Relaxed crystal structures

HfSe3 (P21/m), relaxed in r2SCAN+D3:
{"group": "P2_1/m", "cell": {"a": 5.399, "b": 3.725, "c": 9.457, "beta": 97.59}, "sites": [["Hf", "2e", 0.2143, 0.25, 0.3435], ["Se", "2e", 0.0463, 0.25, 0.8258], ["Se", "2e", 0.6113, 0.25, 0.8308], ["Se", "2e", 0.7374, 0.25, 0.447]]}

SrHfSe3 (Pnma), relaxed in r2SCAN+D3:
{"group": "Pnma", "cell": {"a": 8.935, "b": 3.937, "c": 14.441}, "sites": [["Sr", "4c", 0.4393, 0.25, 0.822], ["Hf", "4c", 0.1696, 0.25, 0.0567], ["Se", "4c", 0.29, 0.25, 0.2175], ["Se", "4c", 0.1612, 0.25, 0.4875], ["Se", "4c", 0.0189, 0.25, 0.8928]]}

Na2HfSe3 (C2/m), relaxed in r2SCAN+D3:
{"group": "C2/m", "cell": {"a": 6.866, "b": 11.91, "c": 7.16, "beta": 108.85}, "sites": [["Hf", "4g", 0, 0.1686, 0], ["Na", "2b", 0, 0.5, 0], ["Na", "2c", 0, 0, 0.5], ["Na", "4h", 0, 0.6569, 0.5], ["Se", "4i", 0.2159, 0, 0.2234], ["Se", "8j", 0.256, 0.3202, 0.226]]}

BaHfSe3 (Pnma), relaxed in r2SCAN+D3:
{"group": "Pnma", "cell": {"a": 7.408, "b": 10.349, "c": 7.199}, "sites": [["Ba", "4c", 0.0639, 0.25, 0.0172], ["Hf", "4b", 0, 0, 0.5], ["Se", "4c", 0.9974, 0.25, 0.5709], ["Se", "8d", 0.2036, 0.964, 0.7978]]}

Ba2HfSe4 (Cmce), relaxed in r2SCAN+D3:
{"group": "Cmce", "cell": {"a": 16.972, "b": 7.125, "c": 7.124}, "sites": [["Hf", "4a", 0, 0, 0], ["Ba", "8d", 0.3502, 0, 0], ["Se", "8d", 0.1606, 0, 0], ["Se", "8f", 0, 0.3041, 0.1958]]}

Ba2HfSe4 (Cmce), relaxed in r2SCAN+D3:
{"group": "Cmce", "cell": {"a": 7.21, "b": 16.204, "c": 7.395}, "sites": [["Hf", "4a", 0, 0, 0], ["Ba", "8f", 0, 0.3588, 0.0178], ["Se", "8f", 0, 0.1644, 0.9652], ["Se", "8e", 0.25, 0.0127, 0.25]]}

HfSe2 (P-3m1), relaxed in r2SCAN+D3:
{"group": "P-3m1", "cell": {"a": 3.751, "c": 6.209}, "sites": [["Hf", "1a", 0, 0, 0], ["Se", "2d", "1/3", "2/3", 0.2508]]}

BaHfSe3 (Pnma), relaxed in r2SCAN+D3:
{"group": "Pnma", "cell": {"a": 9.059, "b": 4.001, "c": 14.925}, "sites": [["Ba", "4c", 0.4341, 0.25, 0.8257], ["Hf", "4c", 0.1632, 0.25, 0.059], ["Se", "4c", 0.2851, 0.25, 0.2131], ["Se", "4c", 0.1688, 0.25, 0.4952], ["Se", "4c", 0.025, 0.25, 0.8951]]}
